Relaxed crystal structures

UN (R-3m), relaxed in r2SCAN+rVV10:
{"group": "R-3m", "cell": {"a": 3.401, "c": 8.762}, "sites": [["U", "3a", 0, 0, 0], ["N", "3b", 0, 0, 0.5]]}

NiTh2N3 (Immm), relaxed in r2SCAN+rVV10:
{"group": "Immm", "cell": {"a": 3.848, "b": 3.511, "c": 12.536}, "sites": [["Th", "4i", 0, 0, 0.3583], ["Ni", "2a", 0, 0, 0], ["N", "4i", 0, 0, 0.165], ["N", "2b", 0.5, 0, 0]]}

ThNiBN (P4/nmm), relaxed in r2SCAN+rVV10:
{"group": "P4/nmm", "origin": 2, "cell": {"a": 3.64, "c": 7.554}, "sites": [["Ni", "2a", 0.75, 0.25, 0], ["B", "2c", 0.25, 0.25, 0.1524], ["N", "2c", 0.25, 0.25, 0.3531], ["Th", "2c", 0.25, 0.25, 0.6825]]}

Co2Th3N5 (Immm), relaxed in r2SCAN+rVV10:
{"group": "Immm", "cell": {"a": 3.752, "b": 3.493, "c": 20.421}, "sites": [["Th", "2c", 0.5, 0.5, 0], ["Th", "4i", 0, 0, 0.318], ["Co", "4i", 0, 0, 0.0959], ["N", "2a", 0, 0, 0], ["N", "4i", 0, 0, 0.198], ["N", "4j", 0.5, 0, 0.0957]]}

Ni2CrTh4N7 (Immm), relaxed in r2SCAN+rVV10:
{"group": "Immm", "cell": {"a": 3.895, "b": 3.437, "c": 27.99}, "sites": [["Th", "4i", 0, 0, 0.2991], ["Th", "4i", 0, 0, 0.4308], ["Cr", "2a", 0, 0, 0], ["Ni", "4i", 0, 0, 0.1397], ["N", "2b", 0.5, 0, 0], ["N", "4i", 0, 0, 0.0714], ["N", "4i", 0, 0, 0.212], ["N", "4j", 0.5, 0, 0.1391]]}

NiFeTh3N5 (C2/m), relaxed in r2SCAN+rVV10:
{"group": "C2/m", "cell": {"a": 21.048, "b": 3.468, "c": 7.595, "beta": 100.39}, "sites": [["Th", "2b", 0, 0.5, 0], ["Th", "2d", 0, 0.5, 0.5], ["Th", "4i", 0.3171, 0, 0.409], ["Th", "4i", 0.3171, 0, 0.9081], ["Fe", "4i", 0.0943, 0, 0.2972], ["Ni", "4i", 0.097, 0, 0.7985], ["N", "4i", -0.0009, 0, 0.2495], ["N", "4i", 0.1998, 0, 0.3496], ["N", "4i", 0.1994, 0, 0.85], ["N", "4i", 0.0958, 0, 0.052], ["N", "4i", 0.0958, 0, 0.5438]]}

Ce4Ni3N7 (Immm), relaxed in r2SCAN+rVV10:
{"group": "Immm", "cell": {"a": 3.786, "b": 3.351, "c": 27.28}, "sites": [["Ce", "4i", 0, 0, 0.2979], ["Ce", "4i", 0, 0, 0.4319], ["Ni", "2a", 0, 0, 0], ["Ni", "4i", 0, 0, 0.1396], ["N", "2b", 0.5, 0, 0], ["N", "4i", 0, 0, 0.0699], ["N", "4i", 0, 0, 0.212], ["N", "4j", 0.5, 0, 0.1397]]}

Ni2Mn2Th5N9 (Immm), relaxed in r2SCAN+rVV10:
{"group": "Immm", "cell": {"a": 3.877, "b": 3.444, "c": 35.743}, "sites": [["Th", "2c", 0.5, 0.5, 0], ["Th", "4i", 0, 0, 0.2884], ["Th", "4i", 0, 0, 0.3909], ["Mn", "4i", 0, 0, 0.0546], ["Ni", "4i", 0, 0, 0.1637], ["N", "2a", 0, 0, 0], ["N", "4i", 0, 0, 0.1093], ["N", "4i", 0, 0, 0.2202], ["N", "4j", 0.5, 0, 0.0542], ["N", "4j", 0.5, 0, 0.1628]]}

MgNi4Th6N11 (Immm), relaxed in r2SCAN+rVV10:
{"group": "Immm", "cell": {"a": 3.894, "b": 3.405, "c": 43.992}, "sites": [["Th", "4i", 0, 0, 0.2813], ["Th", "4i", 0, 0, 0.3661], ["Th", "4i", 0, 0, 0.4525], ["Mg", "2a", 0, 0, 0], ["Ni", "4i", 0, 0, 0.0911], ["Ni", "4i", 0, 0, 0.1794], ["N", "2b", 0.5, 0, 0], ["N", "4i", 0, 0, 0.0482], ["N", "4i", 0, 0, 0.1357], ["N", "4i", 0, 0, 0.2256], ["N", "4j", 0.5, 0, 0.0913], ["N", "4j", 0.5, 0, 0.1796]]}

Ni2Mn2Th5N9 (I4/mmm), relaxed in r2SCAN+rVV10:
{"group": "I4/mmm", "cell": {"a": 3.722, "c": 35.91}, "sites": [["Th", "2b", 0, 0, 0.5], ["Th", "4e", 0, 0, 0.2868], ["Th", "4e", 0, 0, 0.3977], ["Mn", "4e", 0, 0, 0.0533], ["Ni", "4e", 0, 0, 0.1691], ["N", "2a", 0, 0, 0], ["N", "4e", 0, 0, 0.1205], ["N", "4e", 0, 0, 0.2228], ["N", "8g", 0, 0.5, 0.0572]]}
